Relaxed structures from a DFT study of these cases:
- Fe on In's site with added H near the interface of amorphous Al2O3 on bixbyite In2O3(001)
- Fe on In's site near the interface of amorphous Al2O3 on bixbyite In2O3(001)

They can include metastable forms and reference structures, such as a clean host or a free molecule. Learned potentials proposed many of the starting structures, and made any amorphous part.

A periodic cell (Al44FeIn47O138, charge +2, net moment 3 μB), relaxed in r2SCAN:
230
Lattice="10.1571 0 0 0 10.1571 0 0 0 26.5713" pbc="T T T"
O 9.672 3.204 -0.001
O 6.703 4.115 0.067
O 2.125 4.539 0.163
O 3.903 9.346 0.325
In 0.192 4.946 1.004
In 2.637 7.722 0.979
In 0.222 9.792 1.074
In 7.961 2.708 1.175
In 2.762 2.766 1.18
In 5.312 5.4 1.171
In 7.631 7.712 1.18
In 5.27 0.495 1.299
O 9.332 1.22 2.096
O 1.217 6.405 2.132
O 6.341 9.073 2.149
O 4.268 3.974 2.204
O 4.01 6.746 2.314
O 1.728 9.133 2.424
O 8.828 4.147 2.494
O 6.774 6.283 2.509
O 9.098 8.629 2.485
O 3.678 1.302 2.554
O 6.538 1.713 2.602
O 1.42 3.614 2.603
In 7.859 0.106 3.35
In 2.698 5.208 3.309
In 10.036 2.679 3.683
In 0.507 7.735 3.673
In 5.54 7.712 3.671
In 4.955 2.651 3.767
In 2.684 0.134 4.003
In 7.821 5.206 4.054
O 4.037 8.7 4.746
O 1.387 1.706 4.835
O 6.48 3.654 4.836
O 9.136 6.791 4.841
O 8.79 1.263 4.88
O 3.694 4.12 4.9
O 1.763 6.333 4.871
O 6.823 9.164 4.862
O 6.365 6.417 5.25
O 1.281 9.1 5.224
O 4.131 1.317 5.284
O 9.247 4.02 5.271
In 0.191 0.499 6.24
In 2.727 2.694 6.236
In 7.817 2.679 6.239
In 5.258 4.881 6.248
In 0.199 5.566 6.233
In 2.718 7.759 6.21
In 7.789 7.764 6.23
In 5.266 9.949 6.207
O 6.379 1.339 7.192
O 1.307 4.038 7.226
O 4.14 6.425 7.205
O 9.219 9.121 7.193
O 3.682 9.192 7.54
O 1.744 1.286 7.592
O 6.852 4.108 7.578
O 8.788 6.356 7.642
O 1.381 6.809 7.643
O 6.453 8.732 7.637
O 9.143 1.741 7.697
O 4.062 3.657 7.684
In 7.789 0.143 8.426
In 2.712 5.239 8.45
In 0.53 2.722 8.794
In 5.611 2.681 8.775
In 4.917 7.782 8.752
In 10.011 7.779 8.751
In 2.713 0.162 9.092
In 7.809 5.208 9.127
O 4.033 1.744 9.926
O 6.502 6.805 9.858
O 1.352 8.755 9.885
O 8.748 9.105 9.95
O 6.845 1.272 9.961
O 9.238 3.731 10.019
O 1.669 4.208 10.024
O 3.695 6.382 9.962
O 6.403 4.049 10.322
O 4.117 9.152 10.307
O 1.263 1.347 10.358
O 9.349 6.256 10.492
In 5.195 0.55 11.33
In 2.659 2.705 11.307
In 7.814 2.724 11.313
Fe 0.124 4.926 11.334
In 5.264 5.594 11.289
In 2.705 7.817 11.264
In 7.718 7.794 11.341
In 0.132 9.977 11.324
O 4.102 4.044 12.155
O 1.123 6.315 12.228
O 6.268 9.145 12.24
O 9.18 1.376 12.386
O 6.407 1.841 12.633
O 1.206 3.749 12.58
O 8.803 4.22 12.602
O 6.767 6.376 12.628
O 3.981 6.873 12.685
O 9.098 8.763 12.664
O 1.681 9.107 12.664
O 3.56 1.338 12.834
In 2.683 5.278 13.339
In 7.657 0.147 13.441
In 4.887 2.762 13.848
In 0.402 7.692 13.824
In 9.96 2.773 13.916
In 5.459 7.769 13.955
In 7.854 5.333 14.165
In 2.507 0.088 14.275
O 3.736 4.266 14.786
O 8.892 6.999 14.892
O 6.942 8.979 14.876
O 4.112 9.086 15.006
O 1.04 1.481 15.071
O 6.687 3.606 15.059
O 8.647 1.159 15.191
O 5.763 1.285 15.178
O 2.014 6.357 15.162
O 6.046 6.162 15.256
O 9.325 4.191 15.353
O 1.058 8.969 15.42
Al 7.219 2.035 15.777
Al 7.973 8.11 15.941
Al 4.726 0.205 16.075
Al 10.098 0.22 16.093
O 3.299 1.221 16.294
Al 6.001 4.753 16.259
Al 3.044 4.976 16.268
O 1.585 3.943 16.444
Al 1.667 7.374 16.64
Al 1.871 2.152 16.752
Al 0.026 4.813 16.761
O 9.093 9.1 16.917
O 4.592 4.113 17.118
O 0.132 6.546 17.234
O 7.021 7.636 17.339
O 7.452 4.891 17.37
O 0.571 1.138 17.533
O 7.282 2.117 17.539
O 2.981 6.267 17.537
O 5.602 9.982 17.523
O 1.406 8.587 17.971
Al 9.812 8.147 18.335
Al 7.987 3.502 18.434
O 9.754 3.991 18.38
Al 7.454 6.323 18.385
O 2.383 2.836 18.514
Al 5.843 8.423 18.481
Al 4.11 3.241 18.574
Al 6.492 0.876 18.695
O 4.147 8.207 18.931
O 5.947 6.532 19.244
Al 0.699 0.736 19.273
Al 3.719 6.418 19.275
Al 2.543 8.771 19.28
O 4.97 1.849 19.366
O 8.754 6.969 19.433
Al 1.058 3.603 19.473
O 6.801 9.44 19.568
O 9.707 9.537 19.615
O 6.875 3.968 19.703
O 4.162 4.606 19.681
O 2.397 0.296 19.76
O 7.675 1.488 20.002
O 2.138 7.256 20.09
O 0.243 2.195 20.218
O 1.783 4.727 20.641
Al 5.857 5.316 20.6
Al 8.199 9.889 20.643
Al 3.898 1.022 20.755
Al 6.467 2.592 20.894
O 4.333 6.357 21.184
Al 8.457 6.821 21.237
Al 1.496 6.324 21.436
O 3.057 2.434 21.523
Al 3.582 4.232 21.479
O 5.529 1.219 21.706
Al 9.283 2.311 21.652
O 7.172 5.764 21.749
O 5.396 3.945 21.771
O 7.864 8.423 21.788
O 3.698 9.495 21.752
O 9.112 0.571 22.04
O 9.945 6.156 21.958
O 7.756 3.033 22.058
Al 3.956 7.742 22.178
O 0.186 3.392 22.625
O 2.313 7.309 22.728
Al 1.881 2.798 22.926
O 1.453 0.922 22.971
Al 6.825 4.233 23.076
O 2.803 4.46 23.078
Al 2.905 10.13 23.192
Al 6.969 8.337 23.339
Al 10.112 0.053 23.402
Al 5.699 1.168 23.445
Al 9.876 4.979 23.388
O 5.221 7.829 23.472
O 0.059 8.542 23.95
O 6.892 10.038 24
O 4.094 0.873 24.125
O 6.175 2.707 24.122
O 8.314 4.708 24.127
O 5.912 5.341 24.256
O 0.851 5.813 24.5
O 7.866 7.334 24.457
Al 1.716 7.596 24.476
O 2.534 9.223 24.611
O 1.736 2.988 24.702
O 9.477 1.033 24.803
Al 2.471 4.772 24.945
Al 4.913 6.676 24.863
O 3.183 6.653 25.244
Al 7.896 0.394 25.394
Al 7.427 5.697 25.366
Al 9.393 7.763 25.394
Al 0.501 2.159 25.604
O 4.295 4.366 25.601
Al 3.239 0.359 25.743
Al 5.543 2.999 25.732
O 6.023 6.803 26.308
O 0.882 8 26.294
O 8.572 9.169 26.328
O 6.873 1.362 26.426
O 4.275 1.868 26.477
O 8.797 6.323 26.541
O 1.613 1.051 26.55

A periodic cell (Al44FeIn47O138, charge +1, net moment 4 μB), relaxed in r2SCAN:
230
Lattice="10.1571 0 0 0 10.1571 0 0 0 26.5713" pbc="T T T"
O 6.491 4.029 0.134
O 1.973 4.531 0.277
O 3.888 9.485 0.351
In 2.69 7.778 0.946
In 7.886 2.701 1.12
In 0.092 4.973 1.079
In 7.61 7.763 1.139
In 0.224 9.838 1.064
In 5.303 0.581 1.25
In 2.717 2.794 1.233
In 5.359 5.44 1.257
O 9.328 1.245 2.108
O 6.323 9.104 2.144
O 4.213 4.042 2.24
O 1.205 6.443 2.151
O 4.018 6.801 2.338
O 1.729 9.176 2.42
O 8.755 4.139 2.495
O 6.808 6.343 2.537
O 9.084 8.658 2.481
O 3.677 1.347 2.554
O 6.52 1.746 2.638
O 1.388 3.635 2.689
In 7.842 0.125 3.33
In 2.67 5.25 3.311
In 9.994 2.676 3.683
In 0.494 7.77 3.657
In 5.539 7.761 3.67
In 4.932 2.684 3.766
In 2.678 0.16 3.991
In 7.808 5.226 4.069
O 1.365 1.709 4.848
O 9.13 6.81 4.848
O 4.027 8.729 4.762
O 8.763 1.268 4.893
O 6.459 3.679 4.85
O 3.673 4.146 4.922
O 1.75 6.357 4.889
O 6.816 9.189 4.871
O 1.271 9.114 5.226
O 4.117 1.339 5.291
O 9.225 4.033 5.28
O 6.347 6.439 5.262
In 0.177 0.506 6.235
In 2.706 2.709 6.23
In 7.797 2.687 6.238
In 0.19 5.58 6.226
In 2.704 7.776 6.209
In 7.777 7.778 6.227
In 5.251 9.966 6.206
In 5.239 4.897 6.251
O 6.363 1.348 7.201
O 1.286 4.047 7.231
O 4.123 6.437 7.214
O 9.21 9.127 7.2
O 3.672 9.2 7.55
O 1.731 1.293 7.601
O 6.833 4.112 7.584
O 8.776 6.362 7.647
O 6.441 8.743 7.643
O 9.125 1.743 7.699
O 4.043 3.665 7.698
O 1.372 6.818 7.652
In 7.778 0.147 8.426
In 2.694 5.243 8.449
In 9.999 7.781 8.749
In 0.518 2.721 8.792
In 5.593 2.683 8.775
In 4.908 7.784 8.752
In 2.7 0.161 9.094
In 7.803 5.201 9.124
O 4.024 1.735 9.928
O 6.492 6.799 9.856
O 1.342 8.751 9.891
O 6.828 1.263 9.966
O 9.217 3.713 10.006
O 1.656 4.205 10.029
O 3.685 6.377 9.963
O 8.737 9.101 9.953
O 6.393 4.04 10.323
O 4.107 9.145 10.313
O 1.253 1.342 10.366
O 9.344 6.24 10.499
In 5.186 0.539 11.335
In 2.654 2.695 11.307
In 7.801 2.709 11.309
Fe 0.114 4.91 11.34
In 5.251 5.581 11.282
In 2.697 7.806 11.267
In 7.711 7.785 11.338
In 0.126 9.968 11.328
O 4.098 4.027 12.151
O 1.123 6.306 12.233
O 6.263 9.131 12.246
O 9.164 1.36 12.385
O 6.402 1.825 12.645
O 1.189 3.734 12.571
O 8.794 4.205 12.582
O 6.761 6.361 12.617
O 3.98 6.855 12.681
O 9.092 8.752 12.662
O 1.676 9.092 12.667
O 3.561 1.311 12.828
In 2.682 5.261 13.331
In 7.646 0.125 13.455
In 0.394 7.674 13.82
In 4.878 2.719 13.872
In 9.956 2.739 13.906
In 5.468 7.739 13.954
In 7.835 5.306 14.149
In 2.526 0.047 14.282
O 3.679 4.188 14.769
O 8.876 6.977 14.864
O 6.95 8.945 14.891
O 1.034 1.432 15.044
O 4.123 9.028 15
O 6.674 3.568 15.077
O 8.648 1.132 15.195
O 5.771 1.222 15.193
O 6.033 6.117 15.238
O 2.033 6.316 15.163
O 9.299 4.164 15.311
O 1.064 8.922 15.428
Al 7.214 1.998 15.785
Al 7.985 8.076 15.96
Al 4.746 0.123 16.094
Al 10.105 0.182 16.087
O 3.308 1.156 16.233
Al 6.021 4.739 16.28
Al 3.008 4.911 16.257
O 1.544 3.875 16.396
Al 1.635 7.31 16.648
Al 1.891 2.099 16.713
Al 0 4.775 16.717
O 9.112 9.072 16.926
O 4.589 4.084 17.079
O 0.076 6.508 17.178
O 7.045 7.581 17.35
O 7.458 4.867 17.389
O 0.611 1.084 17.514
O 7.265 2.061 17.544
O 2.821 6.13 17.575
O 5.555 9.884 17.579
O 1.445 8.503 18.008
O 9.738 3.93 18.308
O 2.431 2.786 18.438
Al 7.981 3.45 18.426
Al 7.591 6.313 18.409
Al 9.849 8.148 18.369
Al 4.153 3.201 18.546
Al 5.841 8.283 18.577
Al 6.488 0.807 18.712
O 4.122 7.974 18.947
Al 0.75 0.713 19.262
Al 1.079 3.596 19.34
Al 2.591 8.718 19.336
O 4.99 1.811 19.36
Al 3.319 6.211 19.366
O 6.208 6.599 19.402
O 8.9 6.956 19.45
O 4.271 4.573 19.633
O 6.806 9.404 19.595
O 9.73 9.547 19.602
O 2.452 0.272 19.745
O 6.913 3.921 19.715
O 7.704 1.458 20.012
O 0.298 2.2 20.16
O 1.864 4.901 20.214
O 2.092 7.333 20.285
Al 5.936 5.33 20.602
Al 8.226 9.843 20.656
Al 3.931 1.019 20.767
Al 6.491 2.578 20.913
O 4.284 6.266 21.207
Al 8.569 6.791 21.26
Al 3.697 4.252 21.412
O 3.101 2.488 21.496
Al 9.277 2.28 21.569
Al 1.661 6.177 21.63
O 5.542 1.233 21.724
O 7.308 5.685 21.737
O 5.448 3.953 21.782
O 7.9 8.381 21.797
O 3.742 9.506 21.764
O 9.171 0.548 22.01
O 10.055 6.125 22.004
O 7.767 2.96 22.093
Al 3.997 7.726 22.191
O 0.159 3.398 22.504
O 2.49 4.688 22.667
Al 1.839 2.869 22.813
O 1.499 0.984 22.942
O 2.404 7.363 22.855
Al 6.949 4.247 23.084
Al 2.943 0.006 23.199
Al 6.952 8.303 23.345
Al 0.009 0.09 23.395
Al 9.971 4.964 23.405
Al 5.742 1.198 23.472
O 5.228 7.746 23.487
O 0.122 8.587 23.956
O 6.911 10.032 23.981
O 4.119 0.936 24.118
O 6.179 2.74 24.162
O 8.445 4.679 24.17
O 6.136 5.399 24.174
O 7.961 7.388 24.441
Al 1.769 7.717 24.535
O 1.671 3.169 24.599
O 0.867 5.888 24.566
O 2.513 9.361 24.657
O 9.502 1.07 24.779
Al 4.844 6.372 24.89
Al 2.339 4.886 25.162
O 4.121 4.597 25.307
Al 7.505 5.806 25.261
Al 7.938 0.364 25.376
O 3.147 6.823 25.45
Al 9.463 7.785 25.395
Al 0.483 2.264 25.571
Al 5.285 3.283 25.574
Al 3.247 0.483 25.748
O 6.036 6.745 26.295
O 0.891 8.087 26.333
O 8.625 9.16 26.314
O 4.239 2.018 26.436
O 1.609 1.183 26.529
O 6.961 1.18 26.528
O 8.805 6.349 26.547
O 9.607 3.232 26.569

A periodic cell (Al44FeIn47O138, charge -1, net moment 4 μB), relaxed in r2SCAN:
230
Lattice="10.1571 0 0 0 10.1571 0 0 0 26.5713" pbc="T T T"
O 6.487 4.035 0.115
O 1.956 4.51 0.256
O 3.881 9.475 0.338
In 2.674 7.773 0.956
In 7.874 2.697 1.123
In 0.087 4.957 1.095
In 7.608 7.758 1.148
In 0.212 9.838 1.071
In 2.708 2.791 1.242
In 5.288 0.574 1.255
In 5.355 5.438 1.267
O 9.314 1.248 2.093
O 1.201 6.444 2.137
O 6.311 9.099 2.133
O 4.203 4.035 2.231
O 4.01 6.796 2.329
O 1.722 9.175 2.407
O 3.661 1.341 2.546
O 8.736 4.139 2.482
O 6.8 6.343 2.526
O 9.078 8.664 2.464
O 6.503 1.746 2.623
O 1.365 3.643 2.676
In 7.827 0.126 3.337
In 2.66 5.251 3.329
In 9.977 2.678 3.697
In 0.481 7.766 3.661
In 5.519 7.764 3.682
In 4.918 2.682 3.779
In 2.662 0.159 4.003
In 7.791 5.227 4.074
O 1.35 1.71 4.842
O 6.444 3.682 4.841
O 9.105 6.815 4.809
O 3.999 8.729 4.761
O 8.744 1.273 4.88
O 3.657 4.142 4.917
O 1.728 6.36 4.886
O 6.791 9.194 4.86
O 6.318 6.441 5.245
O 1.247 9.115 5.214
O 4.097 1.34 5.285
O 9.21 4.034 5.266
In 0.155 0.498 6.247
In 2.684 2.71 6.248
In 0.158 5.588 6.237
In 2.672 7.78 6.231
In 7.759 7.782 6.228
In 5.228 9.971 6.222
In 7.777 2.699 6.251
In 5.219 4.907 6.266
O 6.335 1.364 7.198
O 1.262 4.05 7.229
O 4.094 6.443 7.215
O 9.189 9.118 7.199
O 1.713 1.292 7.601
O 6.801 4.129 7.578
O 8.733 6.357 7.57
O 6.412 8.753 7.635
O 3.643 9.213 7.553
O 9.112 1.735 7.665
O 4.016 3.67 7.7
O 1.339 6.821 7.659
In 7.756 0.163 8.423
In 2.661 5.244 8.471
In 0.487 2.724 8.797
In 5.572 2.707 8.795
In 4.871 7.795 8.765
In 9.949 7.759 8.793
In 2.677 0.168 9.117
In 7.795 5.237 9.123
O 6.431 6.823 9.848
O 4.008 1.741 9.945
O 9.14 3.692 9.917
O 1.325 8.761 9.896
O 6.798 1.282 9.962
O 3.647 6.379 9.973
O 8.722 9.198 9.956
O 1.637 4.192 10.052
O 6.374 4.061 10.325
O 4.082 9.148 10.331
O 1.246 1.364 10.366
O 9.234 6.385 10.384
In 5.192 0.533 11.334
In 2.653 2.7 11.343
In 7.807 2.727 11.293
Fe 0.117 4.877 11.295
In 5.247 5.604 11.283
In 2.66 7.794 11.294
In 7.747 7.768 11.293
In 0.118 9.993 11.314
O 4.137 4.027 12.163
O 6.283 9.127 12.239
O 1.187 6.377 12.289
O 9.178 1.372 12.393
O 6.431 1.824 12.648
O 8.834 4.181 12.588
O 6.79 6.361 12.616
O 1.349 3.654 12.74
O 4.01 6.869 12.692
O 9.095 8.766 12.661
O 1.676 9.165 12.669
O 3.616 1.3 12.853
In 2.698 5.257 13.346
In 7.671 0.127 13.432
In 4.913 2.744 13.847
In 0.404 7.696 13.779
In 10.009 2.745 13.894
In 5.505 7.746 13.925
In 7.887 5.307 14.124
In 2.557 0.051 14.275
O 3.817 4.273 14.798
O 8.916 6.978 14.878
O 6.967 8.965 14.895
O 4.148 9.033 15.014
O 1.062 1.406 15.079
O 6.719 3.576 15.073
O 8.676 1.118 15.209
O 5.789 1.249 15.212
O 2.094 6.285 15.225
O 9.334 4.155 15.332
O 6.114 6.16 15.257
O 1.095 8.889 15.443
Al 7.25 2.003 15.777
Al 7.992 8.069 15.945
Al 4.773 0.134 16.091
Al 10.127 0.171 16.083
Al 6.025 4.745 16.239
O 3.341 1.161 16.283
Al 3.045 4.941 16.26
O 1.598 3.87 16.413
Al 1.659 7.327 16.638
Al 1.908 2.086 16.715
Al 0.052 4.78 16.709
O 9.13 9.059 16.926
O 4.63 4.093 17.108
O 0.111 6.509 17.203
O 7.458 4.876 17.386
O 7.063 7.605 17.364
O 0.622 1.077 17.526
O 7.3 2.058 17.549
O 2.855 6.136 17.612
O 5.574 9.89 17.586
O 1.461 8.509 18.02
O 9.76 3.937 18.307
Al 7.996 3.473 18.399
Al 7.589 6.316 18.398
Al 9.864 8.127 18.355
O 2.447 2.771 18.464
Al 4.167 3.195 18.542
Al 5.853 8.293 18.574
Al 6.515 0.808 18.708
O 4.142 7.994 18.979
Al 0.756 0.699 19.261
Al 1.09 3.585 19.339
Al 2.598 8.714 19.346
O 5.015 1.813 19.374
Al 3.353 6.217 19.375
O 6.207 6.589 19.398
O 8.899 6.947 19.45
O 4.282 4.561 19.644
O 6.816 9.402 19.602
O 9.741 9.529 19.609
O 6.933 3.905 19.714
O 2.458 0.266 19.759
O 7.721 1.44 20.035
O 0.301 2.187 20.159
O 1.872 4.879 20.237
O 2.104 7.321 20.291
Al 5.942 5.31 20.589
Al 8.237 9.828 20.657
Al 3.935 1.012 20.765
Al 6.49 2.562 20.906
O 4.289 6.259 21.209
Al 8.567 6.779 21.252
Al 3.692 4.242 21.408
Al 9.262 2.264 21.549
O 3.103 2.477 21.503
Al 1.661 6.163 21.63
O 5.54 1.22 21.729
O 7.309 5.671 21.729
O 5.448 3.94 21.778
O 7.9 8.367 21.797
O 3.742 9.497 21.767
O 9.173 0.535 22.012
O 10.052 6.113 21.997
O 7.758 2.944 22.098
Al 3.991 7.718 22.189
O 0.148 3.388 22.488
O 2.493 4.678 22.675
Al 1.828 2.859 22.805
O 1.497 0.974 22.935
O 2.398 7.354 22.853
Al 6.94 4.235 23.08
Al 2.94 10.156 23.197
Al 6.948 8.293 23.343
Al 0.008 0.083 23.398
Al 9.959 4.95 23.399
Al 5.739 1.189 23.474
O 5.224 7.743 23.481
O 0.112 8.577 23.947
O 6.91 10.024 23.976
O 4.115 0.925 24.115
O 6.168 2.734 24.158
O 8.434 4.669 24.164
O 6.128 5.395 24.158
O 7.954 7.373 24.432
Al 1.759 7.708 24.538
O 1.656 3.157 24.584
O 0.858 5.874 24.55
O 2.503 9.354 24.651
O 9.497 1.065 24.774
Al 4.833 6.354 24.888
Al 2.331 4.875 25.148
O 4.111 4.581 25.285
Al 7.49 5.792 25.265
Al 7.933 0.36 25.376
O 3.138 6.806 25.434
Al 9.452 7.774 25.393
Al 0.476 2.261 25.573
Al 5.275 3.272 25.575
Al 3.236 0.479 25.748
O 6.022 6.732 26.281
O 0.886 8.072 26.312
O 8.617 9.153 26.301
O 4.227 2.012 26.428
O 1.602 1.177 26.516
O 6.945 1.182 26.511
O 8.795 6.343 26.539
O 9.591 3.231 26.554

A periodic cell (Al44FeIn47O138, net moment 3 μB), relaxed in r2SCAN:
230
Lattice="10.1571 0 0 0 10.1571 0 0 0 26.5713" pbc="T T T"
O 6.489 4.03 0.13
O 1.965 4.519 0.265
O 3.887 9.481 0.348
In 2.685 7.775 0.95
In 7.883 2.7 1.124
In 0.093 4.966 1.085
In 7.612 7.763 1.145
In 0.221 9.839 1.068
In 2.715 2.794 1.238
In 5.298 0.579 1.255
In 5.359 5.441 1.262
O 9.325 1.248 2.105
O 1.208 6.444 2.143
O 6.321 9.104 2.142
O 4.212 4.04 2.233
O 4.019 6.801 2.337
O 1.731 9.177 2.416
O 8.75 4.14 2.489
O 6.807 6.344 2.532
O 9.086 8.664 2.474
O 3.673 1.346 2.552
O 6.516 1.746 2.635
O 1.381 3.641 2.683
In 7.842 0.129 3.338
In 2.671 5.251 3.321
In 9.992 2.678 3.694
In 0.497 7.771 3.66
In 5.537 7.764 3.68
In 4.931 2.687 3.774
In 2.678 0.16 4
In 7.807 5.23 4.073
O 1.366 1.709 4.843
O 6.461 3.68 4.846
O 9.126 6.817 4.823
O 4.022 8.73 4.763
O 8.764 1.273 4.892
O 3.676 4.147 4.914
O 1.748 6.366 4.883
O 6.812 9.192 4.867
O 1.267 9.118 5.222
O 4.118 1.338 5.286
O 9.224 4.038 5.268
O 6.344 6.443 5.253
In 2.706 2.71 6.237
In 0.182 5.589 6.231
In 2.695 7.781 6.225
In 7.78 7.785 6.233
In 5.25 9.97 6.22
In 0.178 0.508 6.253
In 7.801 2.698 6.252
In 5.247 4.9 6.261
O 6.366 1.357 7.198
O 1.286 4.05 7.202
O 4.122 6.442 7.207
O 9.21 9.129 7.202
O 1.736 1.295 7.598
O 6.84 4.124 7.586
O 8.76 6.363 7.595
O 6.435 8.752 7.639
O 3.666 9.207 7.55
O 9.135 1.756 7.696
O 4.057 3.662 7.679
O 1.363 6.819 7.652
In 7.782 0.159 8.433
In 2.699 5.238 8.446
In 0.526 2.736 8.808
In 5.597 2.696 8.792
In 4.897 7.792 8.764
In 9.976 7.753 8.786
In 2.692 0.162 9.111
In 7.818 5.223 9.138
O 6.464 6.81 9.848
O 4.029 1.732 9.929
O 1.338 8.748 9.889
O 6.833 1.285 9.965
O 9.235 3.745 10.018
O 1.717 4.163 9.983
O 3.675 6.382 9.96
O 8.732 9.144 9.952
O 6.395 4.051 10.321
O 4.095 9.144 10.322
O 1.255 1.335 10.362
O 9.278 6.321 10.416
In 5.193 0.537 11.335
In 2.649 2.699 11.316
In 7.817 2.731 11.321
Fe 0.111 4.937 11.307
In 5.249 5.588 11.284
In 2.675 7.79 11.276
In 7.737 7.762 11.318
In 0.122 9.973 11.324
O 4.125 4.019 12.154
O 1.127 6.319 12.244
O 6.274 9.126 12.233
O 9.171 1.351 12.384
O 6.412 1.818 12.646
O 1.24 3.703 12.611
O 8.766 4.166 12.638
O 6.761 6.365 12.619
O 3.977 6.85 12.686
O 9.093 8.748 12.662
O 1.674 9.108 12.667
O 3.58 1.302 12.836
In 2.667 5.237 13.319
In 7.658 0.121 13.44
In 0.392 7.666 13.796
In 4.89 2.728 13.858
In 9.976 2.76 13.887
In 5.476 7.739 13.933
In 7.843 5.299 14.15
In 2.531 0.048 14.274
O 3.714 4.213 14.774
O 8.886 6.971 14.875
O 6.949 8.95 14.887
O 4.127 9.029 15.003
O 1.039 1.425 15.054
O 6.677 3.57 15.086
O 8.651 1.117 15.201
O 5.773 1.233 15.204
O 6.05 6.135 15.25
O 2.046 6.3 15.186
O 9.3 4.146 15.348
O 1.068 8.905 15.43
Al 7.226 2 15.78
Al 7.982 8.074 15.95
Al 4.751 0.127 16.089
Al 10.105 0.181 16.077
Al 3.012 4.93 16.247
O 3.313 1.154 16.257
Al 6.012 4.743 16.268
O 1.562 3.876 16.415
Al 1.638 7.324 16.635
Al 1.89 2.093 16.707
Al 0.018 4.779 16.721
O 9.114 9.067 16.925
O 4.593 4.09 17.089
O 0.087 6.513 17.196
O 7.446 4.874 17.394
O 7.047 7.595 17.355
O 0.608 1.082 17.515
O 7.278 2.06 17.549
O 2.832 6.139 17.585
O 5.555 9.888 17.583
O 1.449 8.511 18.01
O 9.741 3.941 18.32
Al 7.982 3.465 18.412
Al 7.585 6.319 18.404
Al 9.852 8.139 18.357
O 2.431 2.774 18.454
Al 4.151 3.199 18.54
Al 5.842 8.29 18.573
Al 6.496 0.809 18.709
O 4.127 7.982 18.963
Al 0.75 0.707 19.256
Al 1.08 3.589 19.341
Al 2.589 8.716 19.336
O 4.998 1.815 19.369
Al 3.333 6.216 19.362
O 6.205 6.597 19.404
O 8.895 6.955 19.451
O 4.273 4.569 19.635
O 6.806 9.404 19.597
O 9.732 9.539 19.604
O 6.919 3.912 19.718
O 2.451 0.268 19.753
O 7.708 1.448 20.028
O 0.296 2.191 20.161
O 1.869 4.885 20.233
O 2.093 7.325 20.283
Al 5.935 5.32 20.594
Al 8.229 9.835 20.654
Al 3.928 1.017 20.764
Al 6.484 2.57 20.91
O 4.281 6.262 21.209
Al 8.564 6.785 21.254
Al 3.686 4.251 21.407
O 3.097 2.483 21.5
Al 9.263 2.271 21.556
Al 1.659 6.172 21.627
O 5.535 1.228 21.728
O 7.304 5.679 21.736
O 5.441 3.948 21.782
O 7.897 8.374 21.798
O 3.74 9.501 21.768
O 9.168 0.541 22.013
O 10.051 6.121 22
O 7.757 2.952 22.098
Al 3.992 7.722 22.189
O 0.149 3.391 22.498
O 2.489 4.683 22.678
Al 1.83 2.863 22.808
O 1.497 0.978 22.942
O 2.399 7.359 22.854
Al 6.942 4.243 23.08
Al 2.941 0.003 23.2
Al 6.948 8.299 23.343
Al 0.007 0.086 23.395
Al 9.964 4.958 23.4
Al 5.738 1.195 23.473
O 5.224 7.743 23.486
O 0.118 8.583 23.955
O 6.908 10.029 23.982
O 4.116 0.931 24.12
O 6.173 2.737 24.163
O 8.439 4.676 24.168
O 6.132 5.397 24.171
O 7.957 7.384 24.439
Al 1.764 7.713 24.536
O 1.663 3.16 24.593
O 0.861 5.882 24.561
O 2.509 9.357 24.657
O 9.499 1.066 24.78
Al 4.839 6.366 24.889
Al 2.334 4.877 25.15
O 4.116 4.591 25.299
Al 7.5 5.802 25.262
Al 7.934 0.362 25.377
O 3.143 6.818 25.446
Al 9.459 7.781 25.396
Al 0.479 2.26 25.573
Al 5.28 3.28 25.576
Al 3.244 0.481 25.749
O 6.03 6.741 26.291
O 0.888 8.083 26.328
O 8.621 9.157 26.311
O 4.234 2.016 26.435
O 1.606 1.18 26.527
O 6.956 1.18 26.526
O 8.801 6.347 26.546
O 9.601 3.231 26.564
